Relaxed structures: P42/mnm TaO2(110) on F-43m BAs(111)A

4 cells of TaO2(110) on 8 of BAs(111)A, with [1-10] along [10-1]; the film is strained by +2.6% and −3.4% in the plane and −0.7% along its normal. The learned potential PET-MAD placed the film on the substrate, for up to three pairs of terminations. DFT then relaxed up to 6 Å on each side of the interface, with the rest of the substrate held and the rest of the film rigid, and the same atoms of each slab alone.

The interface (64 As, 64 B, 64 O and 32 Ta atoms), relaxed in r2SCAN+rVV10:
224
Lattice="6.7606 0 0 0 11.7097 0 0 0 50.4" pbc="T T F"
B 6.76 1.955 7.609
B 3.38 7.81 7.609
As 3.384 3.907 8.077
As 0.004 9.762 8.077
As 1.657 1.001 8.363
As 5.11 0.999 8.358
As 0.003 3.866 8.365
As 1.73 6.854 8.358
As 5.038 6.856 8.363
As 3.383 9.721 8.365
B 3.383 2.045 8.96
B 1.773 4.835 8.959
B 4.994 4.836 8.96
B 0.003 7.9 8.96
B 1.613 10.69 8.96
B 5.154 10.69 8.959
B 0.006 1.957 9.362
B 3.386 7.812 9.362
As 3.384 1.963 11.091
As 1.699 4.877 11.091
As 5.066 4.878 11.092
As 0.004 7.818 11.091
As 1.685 10.733 11.092
As 5.08 10.732 11.091
As 0.002 1.953 11.301
As 3.382 7.808 11.301
B 3.382 0.001 11.793
B 1.716 2.942 11.838
B 5.048 2.944 11.839
B 3.382 5.826 11.839
B 0.002 5.855 11.793
B 1.667 8.799 11.839
B 5.096 8.797 11.838
B 0.002 11.681 11.839
As 0 0 13.896
As 3.38 0 13.896
As 1.69 2.927 13.896
As 5.07 2.927 13.896
As 0 5.855 13.896
As 3.38 5.855 13.896
As 1.69 8.782 13.896
As 5.07 8.782 13.896
B 1.69 0.976 14.586
B 5.07 0.976 14.586
B 0 3.903 14.586
B 3.38 3.903 14.586
B 1.69 6.831 14.586
B 5.07 6.831 14.586
B 0 9.758 14.586
B 3.38 9.758 14.586
As 1.69 0.976 16.656
As 5.07 0.976 16.656
As 0 3.903 16.656
As 3.38 3.903 16.656
As 1.69 6.831 16.656
As 5.07 6.831 16.656
As 0 9.758 16.656
As 3.38 9.758 16.656
B 0 1.952 17.346
B 3.38 1.952 17.346
B 1.69 4.879 17.346
B 5.07 4.879 17.346
B 0 7.807 17.346
B 3.38 7.807 17.346
B 1.69 10.734 17.346
B 5.07 10.734 17.346
As 0 1.952 19.416
As 3.38 1.952 19.416
As 1.69 4.879 19.416
As 5.07 4.879 19.416
As 0 7.807 19.416
As 3.38 7.807 19.416
As 1.69 10.734 19.416
As 5.07 10.734 19.416
B 0 0 20.106
B 3.38 0 20.106
B 1.69 2.927 20.106
B 5.07 2.927 20.106
B 0 5.855 20.106
B 3.38 5.855 20.106
B 1.69 8.782 20.106
B 5.07 8.782 20.106
As 0 0 22.176
As 3.38 0 22.176
As 1.69 2.927 22.176
As 5.07 2.927 22.176
As 0 5.855 22.176
As 3.38 5.855 22.176
As 1.69 8.782 22.176
As 5.07 8.782 22.176
B 1.69 0.976 22.866
B 5.07 0.976 22.866
B 0 3.903 22.866
B 3.38 3.903 22.866
B 1.69 6.831 22.866
B 5.07 6.831 22.866
B 0 9.758 22.866
B 3.38 9.758 22.866
As 1.717 0.975 24.932
As 1.707 6.819 24.949
As 5.098 6.827 24.902
As 6.744 9.737 24.925
As 3.41 9.757 24.925
As 5.108 0.985 24.957
As 3.345 3.916 24.954
As 6.691 3.915 24.951
B 1.685 10.697 25.511
B 0.043 1.968 25.65
B 3.423 1.966 25.613
B 0.021 7.786 25.646
B 3.441 7.801 25.569
B 1.622 4.854 25.653
B 4.99 4.927 25.695
B 5.088 10.762 25.69
As 1.587 10.583 27.489
As 3.598 7.644 27.586
As 3.504 1.912 27.664
As 0.143 2.102 27.731
As 1.292 4.705 27.694
As 0.052 7.716 27.741
As 4.598 5.232 27.817
As 5.024 10.681 27.85
B 1.859 8.651 28.244
B 3.132 11.65 28.242
B 1.953 2.959 28.544
B 6.507 5.805 28.533
B 5.139 8.724 28.456
B 5.229 2.304 28.744
O 2.66 -0.001 29.613
O 2.107 8.808 29.668
O 2.119 2.947 29.951
O 2.218 5.722 30.041
Ta 5.554 0.166 30.194
Ta 5.601 5.68 30.743
Ta 5.568 8.883 30.71
O 0.183 10.347 30.79
Ta 5.548 2.825 30.878
O 4.243 7.301 30.87
O 0.162 7.422 30.884
O 0.215 1.325 31.025
Ta 2.211 7.306 30.977
Ta 2.215 10.332 31.037
O 4.276 10.352 31.015
Ta 2.206 1.254 31.1
O 4.225 1.302 31.236
O 0.223 4.263 31.307
O 4.147 4.311 31.307
Ta 2.186 4.384 31.564
O 2.228 2.622 32.539
O 2.191 8.824 32.465
O 2.142 6.132 32.556
O 2.219 11.607 32.602
O 5.695 5.889 32.879
O 5.531 8.783 33.011
O 5.585 2.878 33.215
O 5.62 11.672 33.364
Ta 5.61 4.598 34.429
Ta 5.592 10.095 34.444
Ta 5.594 1.501 34.544
Ta 2.223 3.028 34.474
Ta 2.207 5.664 34.48
Ta 5.609 7.224 34.46
O 0.832 7.34 34.549
O 3.601 7.309 34.512
Ta 2.226 8.822 34.468
O 0.833 1.413 34.582
O 3.597 1.402 34.576
Ta 2.206 11.595 34.553
O 0.694 4.26 34.745
O 3.744 4.28 34.689
O 0.752 10.196 34.749
O 3.676 10.217 34.756
O 5.593 2.903 35.993
O 5.593 5.83 35.993
O 5.593 8.758 35.993
O 5.593 11.685 35.993
O 2.217 2.903 36.535
O 2.217 5.831 36.535
O 2.217 8.758 36.535
O 2.217 11.686 36.535
O 0.242 1.441 38.012
Ta 2.211 1.438 37.952
Ta 5.595 2.904 38.022
O 0.242 4.368 38.012
Ta 2.211 4.365 37.952
Ta 5.595 5.832 38.022
O 0.242 7.295 38.012
Ta 2.211 7.293 37.952
Ta 5.595 8.759 38.022
O 0.242 10.223 38.012
Ta 2.211 10.22 37.952
Ta 5.595 11.687 38.022
O 4.181 1.441 38.145
O 4.181 4.368 38.145
O 4.181 7.296 38.145
O 4.181 10.223 38.145
O 2.123 2.906 39.453
O 2.123 5.833 39.453
O 2.123 8.761 39.453
O 2.123 11.688 39.453
O 5.759 2.901 40.108
O 5.759 5.829 40.108
O 5.759 8.756 40.108
O 5.759 11.684 40.108
Ta 2.325 2.889 41.305
Ta 2.325 5.816 41.305
Ta 2.325 8.744 41.305
Ta 2.325 11.671 41.305
O 3.728 1.429 41.533
O 3.728 4.356 41.533
O 3.728 7.283 41.533
O 3.728 10.211 41.533
Ta 5.827 1.434 41.586
Ta 5.827 4.361 41.586
Ta 5.827 7.289 41.586
Ta 5.827 10.216 41.586
O 1.094 1.425 42.014
O 1.094 4.352 42.014
O 1.094 7.28 42.014
O 1.094 10.207 42.014
O 5.632 2.897 42.796
O 5.632 5.824 42.796
O 5.632 8.752 42.796
O 5.632 11.679 42.796

The strained slab of P42/mnm TaO2(110) alone (64 O and 32 Ta atoms), relaxed in r2SCAN+rVV10:
96
Lattice="6.7606 0 0 0 11.7097 0 0 0 26.88" pbc="T T F"
O 2.198 0.038 6.88
O 2.167 2.787 6.875
O 2.321 5.725 6.862
O 2.303 8.795 6.885
O 4.591 1.376 7.008
O 0.357 7.233 7.709
O 4.385 7.261 7.794
O 4.41 10.025 7.822
O 4.407 4.558 7.879
Ta 2.379 7.25 7.919
Ta 2.379 4.157 8.04
Ta 2.381 10.376 8.043
O 0.057 1.417 8.227
Ta 2.91 1.413 8.239
Ta 5.423 2.792 8.156
O 0.28 4.362 8.2
O 0.294 10.203 8.195
Ta 5.425 0.049 8.316
Ta 5.795 8.649 8.265
Ta 5.779 5.902 8.437
O 2.325 5.875 9.538
O 2.338 8.654 9.555
O 2.227 11.687 9.649
O 2.232 2.851 9.656
O 5.51 2.982 10.115
O 5.59 8.786 10.124
O 5.601 5.859 10.3
O 5.544 11.675 10.28
Ta 2.236 5.89 11.524
Ta 2.249 8.629 11.525
Ta 2.218 0.037 11.609
Ta 5.595 1.615 11.631
Ta 2.201 2.773 11.611
O 0.846 4.383 11.612
O 3.59 4.357 11.647
O 0.858 10.171 11.615
O 3.596 10.195 11.643
Ta 5.602 4.272 11.709
Ta 5.601 7.469 11.694
Ta 5.609 10.169 11.707
O 0.74 1.341 11.835
O 0.774 7.223 11.786
O 3.678 1.372 11.852
O 3.688 7.201 11.859
O 5.6 2.899 13.157
O 5.6 5.826 13.157
O 5.6 8.754 13.157
O 5.6 11.681 13.157
O 2.224 2.899 13.7
O 2.224 5.827 13.7
O 2.224 8.754 13.7
O 2.224 11.682 13.7
Ta 2.218 1.434 15.116
Ta 2.218 4.362 15.116
Ta 2.218 7.289 15.116
Ta 2.218 10.216 15.116
O 0.249 1.437 15.176
Ta 5.601 2.901 15.187
O 0.249 4.364 15.176
Ta 5.601 5.828 15.187
O 0.249 7.292 15.176
Ta 5.601 8.755 15.187
O 0.249 10.219 15.176
Ta 5.601 11.683 15.187
O 4.187 1.437 15.309
O 4.187 4.364 15.309
O 4.187 7.292 15.309
O 4.187 10.219 15.309
O 2.129 2.902 16.617
O 2.129 5.829 16.617
O 2.129 8.757 16.617
O 2.129 11.684 16.617
O 5.765 2.898 17.272
O 5.765 5.825 17.272
O 5.765 8.752 17.272
O 5.765 11.68 17.272
Ta 2.331 2.885 18.469
Ta 2.331 5.812 18.469
Ta 2.331 8.74 18.469
Ta 2.331 11.667 18.469
O 3.734 1.425 18.698
O 3.734 4.352 18.698
O 3.734 7.279 18.698
O 3.734 10.207 18.698
Ta 5.833 1.43 18.751
Ta 5.833 4.357 18.751
Ta 5.833 7.285 18.751
Ta 5.833 10.212 18.751
O 1.101 1.421 19.178
O 1.101 4.348 19.178
O 1.101 7.276 19.178
O 1.101 10.203 19.178
O 5.639 2.893 19.96
O 5.639 5.821 19.96
O 5.639 8.748 19.96
O 5.639 11.675 19.96

The interface (64 As, 64 B, 64 O and 32 Ta atoms), relaxed in r2SCAN+rVV10:
224
Lattice="6.7606 0 0 0 11.7097 0 0 0 50.4" pbc="T T F"
As 1.729 0.989 7.209
As 5.045 1.001 7.209
As 3.383 3.866 7.21
As 5.11 6.844 7.209
As 1.665 6.856 7.209
As 0.003 9.721 7.21
B 3.382 1.95 8.199
B 0.002 7.805 8.199
B 0.006 1.071 8.38
B 2.452 5.317 8.381
B 4.311 5.318 8.383
B 3.386 6.926 8.38
B 0.931 11.172 8.383
B 5.833 11.172 8.381
As 3.379 1.951 10.242
As 6.76 7.806 10.242
As 0.001 1.909 10.269
As 1.728 4.901 10.269
As 5.034 4.903 10.269
As 3.381 7.764 10.269
As 1.654 10.758 10.269
As 5.109 10.756 10.269
B 3.38 0.003 10.927
B 1.695 2.923 10.928
B 5.065 2.924 10.927
B 0 5.858 10.927
B 1.685 8.778 10.927
B 5.075 8.778 10.928
B 0 0 11.082
B 3.381 5.855 11.082
As 0 0 13.043
As 3.38 0 13.043
As 1.69 2.927 13.043
As 5.07 2.927 13.043
As 0 5.855 13.043
As 3.38 5.855 13.043
As 1.69 8.782 13.043
As 5.07 8.782 13.043
B 1.69 0.976 13.733
B 5.07 0.976 13.733
B 0 3.903 13.733
B 3.38 3.903 13.733
B 1.69 6.831 13.733
B 5.07 6.831 13.733
B 0 9.758 13.733
B 3.38 9.758 13.733
As 1.69 0.976 15.803
As 5.07 0.976 15.803
As 0 3.903 15.803
As 3.38 3.903 15.803
As 1.69 6.831 15.803
As 5.07 6.831 15.803
As 0 9.758 15.803
As 3.38 9.758 15.803
B 0 1.952 16.493
B 3.38 1.952 16.493
B 1.69 4.879 16.493
B 5.07 4.879 16.493
B 0 7.807 16.493
B 3.38 7.807 16.493
B 1.69 10.734 16.493
B 5.07 10.734 16.493
As 0 1.952 18.563
As 3.38 1.952 18.563
As 1.69 4.879 18.563
As 5.07 4.879 18.563
As 0 7.807 18.563
As 3.38 7.807 18.563
As 1.69 10.734 18.563
As 5.07 10.734 18.563
B 0 0 19.253
B 3.38 0 19.253
B 1.69 2.927 19.253
B 5.07 2.927 19.253
B 0 5.855 19.253
B 3.38 5.855 19.253
B 1.69 8.782 19.253
B 5.07 8.782 19.253
As 0 0 21.323
As 3.38 0 21.323
As 1.69 2.927 21.323
As 5.07 2.927 21.323
As 0 5.855 21.323
As 3.38 5.855 21.323
As 1.69 8.782 21.323
As 5.07 8.782 21.323
B 1.69 0.976 22.013
B 5.07 0.976 22.013
B 0 3.903 22.013
B 3.38 3.903 22.013
B 1.69 6.831 22.013
B 5.07 6.831 22.013
B 0 9.758 22.013
B 3.38 9.758 22.013
As 1.69 0.971 24.115
As 5.071 0.99 24.068
As 0.025 3.905 24.086
As 3.356 3.904 24.086
As 1.69 6.826 24.111
As 5.071 6.847 24.066
As 0.025 9.758 24.089
As 3.355 9.757 24.089
B 5.07 4.874 24.627
B 5.07 10.727 24.631
B 0.002 1.957 24.773
B 3.378 1.956 24.774
B 0.004 7.81 24.773
B 3.376 7.809 24.773
B 1.691 4.898 24.878
B 1.69 10.75 24.884
As 5.07 4.839 26.622
As 5.071 10.69 26.629
As 3.399 1.925 26.924
As 6.741 1.925 26.924
As 3.402 7.781 26.92
As 6.739 7.781 26.921
As 1.689 4.905 27.107
As 1.69 10.764 27.134
B 5.07 2.953 27.241
B 1.69 2.901 27.289
B 1.69 8.757 27.289
B 5.07 8.812 27.264
B 3.567 5.828 27.596
B 6.572 5.829 27.598
B 3.568 11.685 27.6
B 6.573 11.685 27.6
As 5.071 0.063 29.174
As 5.068 5.901 29.171
O 1.696 4.321 30.126
O 1.696 7.199 30.113
O 1.698 1.198 30.31
O 1.697 10.325 30.312
O 3.727 2.841 31.212
O 6.419 2.84 31.205
O 3.729 8.672 31.212
O 6.415 8.672 31.205
Ta 1.691 2.764 31.251
Ta 1.696 5.768 31.344
Ta 1.69 8.756 31.251
Ta 5.074 4.385 31.397
Ta 5.07 10.248 31.371
Ta 5.071 1.29 31.552
Ta 5.073 7.149 31.572
O 3.585 5.766 31.733
O 6.564 5.769 31.718
O 6.531 11.605 31.842
Ta 1.692 11.619 31.917
O 3.615 11.605 31.862
O 1.689 4.282 32.834
O 1.693 7.255 32.814
O 1.692 1.688 32.899
O 1.685 9.842 32.902
O 5.083 4.285 33.338
O 5.086 10.067 33.332
O 5.088 1.373 33.508
O 5.08 7.188 33.512
Ta 1.703 4.397 34.794
Ta 1.704 7.17 34.792
Ta 1.698 10.308 34.845
Ta 1.704 1.257 34.857
O 0.326 2.851 34.941
O 3.081 2.854 34.925
Ta 5.087 2.904 34.931
Ta 5.088 5.599 34.912
O 0.321 8.671 34.945
O 3.081 8.68 34.933
Ta 5.086 8.758 34.938
Ta 5.087 11.422 34.884
O 0.192 0.013 35.123
O 3.214 0.003 35.102
O 0.256 5.826 35.095
O 3.152 5.82 35.084
O 5.079 1.367 36.397
O 5.079 4.294 36.397
O 5.079 7.222 36.397
O 5.079 10.149 36.397
O 1.703 1.367 36.94
O 1.703 4.295 36.94
O 1.703 7.222 36.94
O 1.703 10.15 36.94
Ta 5.08 1.368 38.427
Ta 1.697 2.829 38.356
O 6.488 2.832 38.416
Ta 5.08 4.296 38.427
Ta 1.697 5.757 38.356
O 6.488 5.76 38.416
Ta 5.08 7.223 38.427
Ta 1.697 8.684 38.356
O 6.488 8.687 38.416
Ta 5.08 10.151 38.427
Ta 1.697 11.612 38.356
O 6.488 11.614 38.416
O 3.666 2.832 38.55
O 3.666 5.76 38.55
O 3.666 8.687 38.55
O 3.666 11.614 38.55
O 1.608 1.37 39.857
O 1.608 4.297 39.857
O 1.608 7.225 39.857
O 1.608 10.152 39.857
O 5.244 1.366 40.512
O 5.244 4.293 40.512
O 5.244 7.22 40.512
O 5.244 10.148 40.512
Ta 1.81 1.353 41.709
Ta 1.81 4.28 41.709
Ta 1.81 7.208 41.709
Ta 1.81 10.135 41.709
O 3.213 2.82 41.938
O 3.213 5.747 41.938
O 3.213 8.675 41.938
O 3.213 11.602 41.938
Ta 5.313 2.825 41.991
Ta 5.313 5.753 41.991
Ta 5.313 8.68 41.991
Ta 5.313 11.607 41.991
O 0.58 2.816 42.419
O 0.58 5.744 42.419
O 0.58 8.671 42.419
O 0.58 11.598 42.419
O 5.118 1.361 43.201
O 5.118 4.288 43.201
O 5.118 7.216 43.201
O 5.118 10.143 43.201
